Relaxed structures: P63/mmc Ti(0001) on I4/mmm Bi2O2Se(103)

9 cells of Ti(0001) on 2 of Bi2O2Se(103), with [4-510] along [010]; the film is strained by +1.0% and −3.0% in the plane and +0.5% along its normal. The learned potential PET-MAD placed the film on the substrate, for up to three pairs of terminations. DFT then relaxed up to 6 Å on each side of the interface, with the rest of the substrate held and the rest of the film rigid, and the same atoms of each slab alone.

The interface (Bi32O32Se16Ti45), relaxed in r2SCAN+rVV10:
125
Lattice="-7.769 0 0 -1.9422 -8.4443 0 0 0 46.08" pbc="T T F"
O -7.798 -1.759 6.616
O -3.913 -1.759 6.616
Bi -7.792 -3.998 7.145
Bi -3.908 -3.998 7.145
Se -5.839 -6.453 7.41
Se -1.955 -6.453 7.41
Bi -5.907 -0.922 7.45
Bi -2.022 -0.922 7.45
O -5.847 -3.067 7.955
O -1.963 -3.067 7.955
O -7.778 -4.306 9.34
O -3.894 -4.306 9.34
Bi -7.773 -6.596 9.744
Bi -3.889 -6.596 9.744
Se -7.743 -0.81 9.974
Se -3.859 -0.81 9.974
Bi -5.838 -3.462 10.293
Bi -1.953 -3.462 10.293
O -5.835 -5.647 10.761
O -1.95 -5.647 10.761
O -7.769 -7.039 12.125
O -3.885 -7.039 12.125
Bi -5.827 -0.848 12.661
Bi -1.942 -0.848 12.661
Se -7.769 -3.487 12.828
Se -3.885 -3.487 12.828
Bi -5.827 -6.126 12.996
Bi -1.942 -6.126 12.996
O -5.827 -8.379 13.531
O -1.942 -8.379 13.531
O -5.827 -1.275 14.937
O -1.942 -1.275 14.937
Bi -5.827 -3.528 15.472
Bi -1.942 -3.528 15.472
Se -7.769 -6.167 15.64
Se -3.884 -6.167 15.64
Bi -7.769 -0.362 15.807
Bi -3.884 -0.362 15.807
O -7.769 -2.615 16.343
O -3.885 -2.615 16.343
O -5.827 -3.955 17.748
O -1.942 -3.955 17.748
Bi -5.827 -6.208 18.284
Bi -1.942 -6.208 18.284
Se -5.827 -0.403 18.451
Se -1.942 -0.403 18.451
Bi -7.769 -3.042 18.619
Bi -3.885 -3.042 18.619
O -7.769 -5.295 19.154
O -3.885 -5.295 19.154
O -5.827 -6.636 20.56
O -1.942 -6.636 20.56
Bi -7.769 -0.444 21.096
Bi -3.885 -0.444 21.096
Se -5.827 -3.084 21.263
Se -1.942 -3.084 21.263
Bi -7.769 -5.723 21.43
Bi -3.885 -5.723 21.43
O -7.769 -7.976 21.966
O -3.885 -7.976 21.966
O -3.889 -0.849 23.304
O -7.77 -0.875 23.474
Bi -3.922 -3.007 23.774
Se -1.901 -6.003 23.907
Se -5.814 -5.949 24
Bi -7.635 -2.997 24.145
Bi -7.748 -8.246 24.182
Bi -3.865 -8.089 24.181
O -5.702 -2.232 24.766
O -2.184 -2.208 24.888
O -7.85 -3.118 26.337
O -3.17 -4.406 26.624
Bi -2.058 -2.685 26.968
Bi -2.606 -6.375 27.273
Bi -5.929 -3.484 27.585
Bi -7.358 -6.171 27.677
Se -6.712 -0.562 28.301
Se -4.904 -8.358 28.493
O -4.78 -5.085 29.241
O -2.041 -4.054 29.268
Ti -7.162 -7.702 30.205
Ti -4.315 -6.626 30.228
Ti -1.514 -5.723 30.215
Ti -6.453 -4.78 30.309
Ti -3.705 -3.86 30.254
Ti -0.936 -2.95 30.335
Ti -5.917 -2.004 30.298
Ti -0.369 -0.062 30.273
Ti -3.123 -1.098 30.6
Ti -8.801 -7.371 32.511
Ti -6 -6.507 32.498
Ti -3.203 -5.503 32.532
Ti -8.166 -4.551 32.545
Ti -7.567 -1.745 32.539
Ti -3.8 -8.257 32.63
Ti -5.334 -3.603 32.56
Ti -2.522 -2.759 32.643
Ti -4.829 -0.797 32.62
Ti -7.181 -7.611 34.908
Ti -4.375 -6.673 34.908
Ti -1.57 -5.735 34.908
Ti -6.534 -4.797 34.908
Ti -3.728 -3.858 34.908
Ti -0.923 -2.92 34.908
Ti -5.886 -1.982 34.908
Ti -3.081 -1.044 34.908
Ti -0.275 -0.105 34.908
Ti -3.881 -8.325 37.28
Ti -8.845 -7.387 37.28
Ti -6.039 -6.449 37.28
Ti -3.234 -5.51 37.28
Ti -8.197 -4.572 37.28
Ti -5.392 -3.634 37.28
Ti -2.586 -2.696 37.28
Ti -7.55 -1.757 37.28
Ti -4.744 -0.819 37.28
Ti -7.188 -7.644 39.462
Ti -4.382 -6.706 39.462
Ti -1.577 -5.768 39.462
Ti -6.54 -4.829 39.462
Ti -3.735 -3.891 39.462
Ti -0.929 -2.953 39.462
Ti -5.893 -2.015 39.462
Ti -3.087 -1.076 39.462
Ti -0.282 -0.138 39.462

The strained slab of P63/mmc Ti(0001) alone (Ti45), relaxed in r2SCAN+rVV10:
45
Lattice="-7.769 0 0 -1.9422 -8.4443 0 0 0 22.4" pbc="T T F"
Ti -7.138 -7.651 6.649
Ti -3.685 -3.898 6.648
Ti -0.879 -2.96 6.649
Ti -4.334 -6.712 6.651
Ti -1.527 -5.774 6.654
Ti -6.491 -4.836 6.651
Ti -5.843 -2.021 6.652
Ti -3.038 -1.083 6.652
Ti -0.232 -0.145 6.65
Ti -3.828 -8.376 8.83
Ti -8.792 -7.44 8.829
Ti -5.989 -6.502 8.83
Ti -3.183 -5.561 8.83
Ti -8.145 -4.622 8.831
Ti -5.338 -3.686 8.829
Ti -2.535 -2.749 8.828
Ti -7.499 -1.81 8.83
Ti -4.693 -0.87 8.831
Ti -7.139 -7.646 11.2
Ti -4.334 -6.708 11.2
Ti -1.528 -5.769 11.2
Ti -6.492 -4.831 11.2
Ti -3.686 -3.893 11.2
Ti -0.881 -2.955 11.2
Ti -5.844 -2.017 11.2
Ti -3.039 -1.078 11.2
Ti -0.233 -0.14 11.2
Ti -3.839 -8.36 13.572
Ti -8.803 -7.421 13.572
Ti -5.997 -6.483 13.572
Ti -3.192 -5.545 13.572
Ti -8.155 -4.607 13.572
Ti -5.35 -3.668 13.572
Ti -2.544 -2.73 13.572
Ti -7.508 -1.792 13.572
Ti -4.702 -0.854 13.572
Ti -7.146 -7.679 15.755
Ti -4.34 -6.741 15.755
Ti -1.535 -5.802 15.755
Ti -6.498 -4.864 15.755
Ti -3.693 -3.926 15.755
Ti -0.887 -2.988 15.755
Ti -5.851 -2.049 15.755
Ti -3.045 -1.111 15.755
Ti -0.24 -0.173 15.755
